Relaxed structures: P63/mmc CuScO2(11-20) on I-42d AgAlS2(101)

1 cell of CuScO2(11-20) on 2 of AgAlS2(101), with [1-100] along [010]; the film is strained by +3.3% and +2.6% in the plane and −1.9% along its normal. The learned potential PET-MAD placed the film on the substrate, for up to three pairs of terminations. DFT then relaxed up to 6 Å on each side of the interface, with the rest of the substrate held and the rest of the film rigid, and the same atoms of each slab alone.

The interface (16 Ag, 16 Al, 24 Cu, 48 O, 32 S and 24 Sc atoms), relaxed in r2SCAN+rVV10:
160
Lattice="5.7075 0 0 0 11.7561 0 0 0 50.4" pbc="T T F"
S 2.004 2.576 6.586
S 4.857 8.454 6.586
Ag 0.199 1.154 7.063
Ag 3.052 7.032 7.063
Ag 0.299 3.887 7.844
Ag 3.152 9.765 7.844
S 4.156 0.287 8.392
S 1.302 6.165 8.392
Al 2.778 2.108 8.604
Al 5.631 7.986 8.604
S 4.008 3.885 9.331
S 1.154 9.763 9.331
Al 2.858 5.718 9.982
Al 0.005 11.596 9.982
S 1.434 1.535 10.368
S 4.288 7.413 10.368
Ag 5.686 3.453 11.205
Ag 2.833 9.331 11.205
S 1.679 5.259 11.84
S 4.532 11.137 11.84
Ag 2.854 1.197 12.464
Ag 0 7.075 12.464
S 4.281 3.135 13.308
S 1.427 9.013 13.308
Al 2.854 4.829 13.711
Al 0 10.707 13.711
S 1.175 0.767 14.335
S 4.029 6.645 14.335
Al 0 2.583 14.959
Al 2.854 8.461 14.959
S 1.427 4.276 15.362
S 4.281 10.154 15.362
Ag 2.854 0.336 16.206
Ag 0 6.214 16.206
S 4.532 2.152 16.83
S 1.679 8.03 16.83
Ag 2.854 3.968 17.454
Ag 0 9.846 17.454
S 1.427 0.028 18.297
S 4.281 5.906 18.297
Al 0 1.722 18.701
Al 2.854 7.6 18.701
S 1.175 3.538 19.325
S 4.029 9.416 19.325
Al 0 5.353 19.948
Al 2.854 11.232 19.948
S 1.434 7.044 20.344
S 4.278 1.171 20.365
Ag 2.905 3.163 21.189
Ag 5.693 8.952 21.175
S 4.514 5.01 21.823
S 1.687 10.749 21.818
Ag 2.894 6.894 22.417
Ag 5.691 0.76 22.466
S 1.277 2.837 23.148
S 4.411 8.707 23.349
Al 5.655 4.555 23.722
Al 2.865 10.315 23.69
S 3.912 0.493 24.293
S 1.3 6.31 24.302
Al 2.608 2.296 24.835
Al 0.049 8.032 25.048
S 4.128 3.984 25.305
S 1.612 9.707 25.441
O 1.809 1.653 26.303
O 4.876 7.397 26.487
Sc 2.947 6.091 26.672
Sc 3.109 0.077 26.788
Cu 1.41 3.324 26.997
O 1.291 5.115 27.09
Cu 4.656 9.157 27.145
O 4.828 10.954 27.117
O 4.031 1.522 28.148
O 2.095 7.421 28.083
Cu 3.998 3.418 28.233
Sc 0.185 6.348 28.183
Sc 0.14 0.444 28.256
O 4.009 5.333 28.26
Cu 2.109 9.294 28.265
O 2.026 11.192 28.368
O 1.142 1.677 29.749
O 4.924 7.544 29.74
Sc 3.036 0.669 29.818
Cu 1.14 3.549 29.781
Sc 3.027 6.489 29.781
Cu 4.916 9.414 29.818
O 1.137 5.43 29.864
O 4.936 11.303 29.89
Cu 3.99 3.603 31.349
O 2.087 7.604 31.327
Cu 2.099 9.476 31.343
Sc 0.195 0.668 31.375
O 3.999 1.735 31.352
O 3.994 5.471 31.365
Sc 0.182 6.546 31.351
O 2.086 11.353 31.381
Sc 3.04 0.675 32.929
O 1.147 1.736 32.929
Cu 1.143 3.613 32.928
O 1.144 5.49 32.927
Sc 3.041 6.552 32.927
O 4.936 7.614 32.927
Cu 4.938 9.492 32.928
O 4.936 11.369 32.929
Sc 0.186 0.675 34.505
O 4 1.736 34.505
Cu 3.997 3.613 34.504
O 3.998 5.49 34.503
Sc 0.187 6.552 34.503
O 2.082 7.614 34.503
Cu 2.084 9.492 34.504
O 2.082 11.369 34.505
Sc 3.04 0.675 36.081
O 1.147 1.736 36.081
Cu 1.143 3.613 36.08
O 1.144 5.49 36.079
Sc 3.041 6.552 36.079
O 4.936 7.614 36.079
Cu 4.938 9.492 36.08
O 4.936 11.369 36.081
Sc 0.186 0.675 37.657
O 4 1.736 37.657
Cu 3.997 3.613 37.656
O 3.998 5.49 37.655
Sc 0.187 6.552 37.655
O 2.082 7.614 37.655
Cu 2.084 9.492 37.656
O 2.082 11.369 37.657
Sc 3.04 0.675 39.233
O 1.147 1.736 39.233
Cu 1.143 3.613 39.232
O 1.144 5.49 39.231
Sc 3.041 6.552 39.231
O 4.936 7.614 39.231
Cu 4.938 9.492 39.232
O 4.936 11.369 39.233
Sc 0.186 0.674 40.735
Sc 0.185 6.552 40.733
O 4.005 1.728 40.788
Cu 4.024 3.612 40.811
O 4.003 5.498 40.785
O 2.077 7.606 40.784
Cu 2.061 9.491 40.811
O 2.078 11.378 40.787
Cu 1.067 3.611 42.274
Cu 5.01 9.489 42.273
O 1.153 1.752 42.36
O 1.15 5.473 42.357
O 4.926 7.628 42.359
O 4.927 11.35 42.356
Sc 3.039 0.675 42.48
Sc 3.037 6.551 42.478
Sc 0.184 0.67 43.734
Cu 4.212 3.611 43.663
Sc 0.185 6.551 43.734
Cu 1.873 9.489 43.66
O 4.194 1.771 43.82
O 4.193 5.453 43.812
O 1.887 7.648 43.816
O 1.885 11.329 43.813

The strained slab of P63/mmc CuScO2(11-20) alone (24 Cu, 48 O and 24 Sc atoms), relaxed in r2SCAN+rVV10:
96
Lattice="5.7075 0 0 0 11.7561 0 0 0 30.24" pbc="T T F"
O 1.345 1.776 6.598
O 1.344 5.458 6.598
O 4.732 7.655 6.597
O 4.733 11.336 6.599
Sc 3.039 0.678 6.682
Cu 1.359 3.617 6.728
Sc 3.038 6.556 6.681
Cu 4.719 9.495 6.728
Sc 0.185 0.678 7.923
Sc 0.185 6.557 7.922
O 4.004 1.758 8.06
Cu 3.913 3.618 8.149
O 4.004 5.477 8.061
O 2.073 7.637 8.06
O 2.074 11.355 8.062
Cu 2.164 9.496 8.15
O 1.156 1.737 9.621
Cu 1.178 3.619 9.59
O 1.155 5.5 9.62
O 4.924 7.615 9.62
Cu 4.902 9.497 9.59
O 4.924 11.378 9.621
Sc 3.039 0.681 9.681
Sc 3.039 6.558 9.68
Sc 0.186 0.679 11.161
O 3.998 1.751 11.193
Cu 3.979 3.619 11.188
O 3.997 5.487 11.192
Sc 0.186 6.558 11.159
O 2.083 7.628 11.192
Cu 2.102 9.497 11.188
O 2.083 11.366 11.194
Sc 3.04 0.681 12.759
O 1.147 1.742 12.759
Cu 1.143 3.619 12.758
O 1.144 5.496 12.758
Sc 3.04 6.558 12.757
O 4.935 7.62 12.757
Cu 4.937 9.498 12.758
O 4.936 11.375 12.759
Sc 0.186 0.681 14.335
O 4 1.742 14.335
Cu 3.997 3.619 14.334
O 3.997 5.496 14.334
Sc 0.187 6.558 14.333
O 2.082 7.62 14.333
Cu 2.083 9.498 14.334
O 2.082 11.375 14.335
Sc 3.04 0.681 15.911
O 1.147 1.742 15.911
Cu 1.143 3.619 15.91
O 1.144 5.496 15.91
Sc 3.04 6.558 15.909
O 4.935 7.62 15.909
Cu 4.937 9.498 15.91
O 4.936 11.375 15.911
Sc 0.186 0.681 17.487
O 4 1.742 17.487
Cu 3.997 3.619 17.486
O 3.997 5.496 17.485
Sc 0.187 6.558 17.485
O 2.082 7.62 17.485
Cu 2.083 9.498 17.486
O 2.082 11.375 17.487
Sc 3.04 0.681 19.063
O 1.147 1.742 19.063
Cu 1.143 3.619 19.062
O 1.144 5.496 19.062
Sc 3.04 6.558 19.061
O 4.935 7.62 19.061
Cu 4.937 9.498 19.062
O 4.936 11.375 19.063
Sc 0.186 0.68 20.565
O 4.004 1.734 20.618
Cu 4.024 3.618 20.642
O 4.003 5.504 20.615
Sc 0.185 6.558 20.563
O 2.077 7.612 20.614
Cu 2.061 9.497 20.641
O 2.077 11.384 20.617
Cu 1.066 3.617 22.105
Cu 5.01 9.495 22.103
O 1.153 1.758 22.191
O 1.15 5.479 22.187
O 4.926 7.634 22.189
O 4.927 11.356 22.186
Sc 3.039 0.681 22.311
Sc 3.036 6.556 22.308
Cu 4.212 3.617 23.493
Cu 1.873 9.495 23.49
Sc 0.183 0.675 23.564
O 4.193 5.459 23.643
Sc 0.185 6.557 23.564
O 1.887 7.654 23.646
O 1.885 11.334 23.644
O 4.194 1.776 23.651

The interface (16 Ag, 16 Al, 24 Cu, 48 O, 32 S and 24 Sc atoms), relaxed in r2SCAN+rVV10:
160
Lattice="5.7075 0 0 0 11.7561 0 0 0 50.4" pbc="T T F"
S 4.214 0.353 6.516
S 1.361 6.231 6.516
S 4.085 3.973 7.317
S 1.231 9.851 7.317
Al 3.216 1.971 7.532
Al 0.363 7.849 7.532
Al 2.831 5.673 8.067
Al 5.684 11.551 8.067
S 1.316 1.601 8.588
S 4.169 7.479 8.588
Ag 5.572 3.585 9.327
Ag 2.718 9.463 9.327
S 1.691 5.254 9.996
S 4.545 11.132 9.996
Ag 2.859 1.194 10.576
Ag 0.005 7.072 10.576
S 4.281 3.135 11.465
S 1.427 9.013 11.465
Al 2.854 4.829 11.869
Al 0 10.707 11.869
S 1.175 0.767 12.493
S 4.029 6.645 12.493
Al 0 2.583 13.116
Al 2.854 8.461 13.116
S 1.427 4.276 13.52
S 4.281 10.154 13.52
Ag 2.854 0.336 14.364
Ag 0 6.214 14.364
S 4.532 2.152 14.987
S 1.679 8.03 14.987
Ag 2.854 3.968 15.611
Ag 0 9.846 15.611
S 1.427 0.028 16.455
S 4.281 5.906 16.455
Al 0 1.722 16.859
Al 2.854 7.6 16.859
S 1.175 3.538 17.482
S 4.029 9.416 17.482
Al 0 5.353 18.106
Al 2.854 11.232 18.106
S 4.281 1.169 18.51
S 1.427 7.047 18.51
Ag 2.854 3.107 19.354
Ag 0 8.985 19.354
S 4.532 4.923 19.977
S 1.679 10.801 19.977
Ag 5.668 0.804 20.615
Ag 2.775 6.683 20.659
S 1.345 2.783 21.412
S 4.322 8.611 21.428
Al 2.885 10.293 21.807
Al 5.654 4.496 21.881
S 3.934 0.441 22.444
S 1.221 6.218 22.614
Al 2.728 2.262 23.119
Al 0.035 8.079 23.122
S 4.024 4.11 23.413
S 1.507 9.772 23.478
Ag 0.281 0.206 23.73
Ag 2.834 6.237 24.681
Ag 5.587 3.017 24.865
S 1.831 1.689 25.078
S 4.809 7.801 25.086
Ag 3.48 9.827 25.298
O 1.973 6.885 26.82
Sc 0.392 0.068 26.887
O 4.351 1.071 26.912
O 4.222 4.738 26.861
Sc 0.138 5.984 26.852
O 2.055 10.583 26.912
Cu 4.228 2.905 27.054
Cu 1.903 8.725 27.089
Sc 3.047 5.771 28.215
Sc 3.222 11.718 28.234
O 1.157 4.772 28.254
O 5.1 10.651 28.269
O 1.313 1.05 28.354
Cu 1.172 2.914 28.375
O 4.952 6.927 28.353
Cu 5.107 8.789 28.389
Cu 2.143 8.746 29.841
O 4.136 0.991 29.89
Cu 4.11 2.869 29.86
O 4.059 4.742 29.873
Sc 0.241 5.784 29.902
O 2.128 6.865 29.862
O 2.203 10.628 29.878
Sc 0.323 11.67 29.919
O 1.252 1.003 31.442
Cu 1.225 2.872 31.435
O 1.224 4.741 31.434
Sc 3.118 5.825 31.419
O 5.015 6.877 31.435
Cu 5.049 8.746 31.429
O 5.046 10.616 31.438
Sc 3.147 11.687 31.428
O 4.091 1 33.007
Cu 4.088 2.877 33.006
O 4.088 4.754 33.005
Sc 0.278 5.816 33.005
O 2.173 6.878 33.005
Cu 2.175 8.756 33.006
O 2.173 10.633 33.007
Sc 0.277 11.695 33.007
O 1.238 1 34.583
Cu 1.234 2.877 34.582
O 1.235 4.754 34.581
Sc 3.132 5.816 34.581
O 5.027 6.878 34.581
Cu 5.028 8.756 34.582
O 5.027 10.633 34.583
Sc 3.131 11.695 34.583
O 4.091 1 36.159
Cu 4.088 2.877 36.158
O 4.088 4.754 36.157
Sc 0.278 5.816 36.157
O 2.173 6.878 36.157
Cu 2.175 8.756 36.158
O 2.173 10.633 36.159
Sc 0.277 11.695 36.159
O 1.238 1 37.735
Cu 1.234 2.877 37.734
O 1.235 4.754 37.733
Sc 3.132 5.816 37.733
O 5.027 6.878 37.733
Cu 5.028 8.756 37.734
O 5.027 10.633 37.735
Sc 3.131 11.695 37.735
O 4.091 1 39.311
Cu 4.088 2.877 39.31
O 4.088 4.754 39.309
Sc 0.278 5.816 39.309
O 2.173 6.878 39.309
Cu 2.175 8.756 39.31
O 2.173 10.633 39.311
Sc 0.277 11.695 39.311
Sc 3.13 5.816 40.811
Sc 3.131 11.694 40.813
O 1.242 0.992 40.866
Cu 1.261 2.876 40.889
O 1.24 4.763 40.863
O 5.022 6.87 40.862
Cu 5.005 8.755 40.889
O 5.022 10.642 40.865
O 4.098 1.016 42.438
Cu 4.011 2.875 42.353
O 4.095 4.737 42.435
O 2.163 6.892 42.437
Cu 2.248 8.753 42.351
O 2.164 10.614 42.434
Sc 0.274 5.814 42.556
Sc 0.276 11.695 42.559
Cu 1.45 2.875 43.741
Cu 4.818 8.753 43.738
Sc 3.13 5.815 43.812
Sc 3.128 11.69 43.812
O 1.431 1.034 43.898
O 1.43 4.717 43.891
O 4.832 6.912 43.894
O 4.83 10.592 43.891
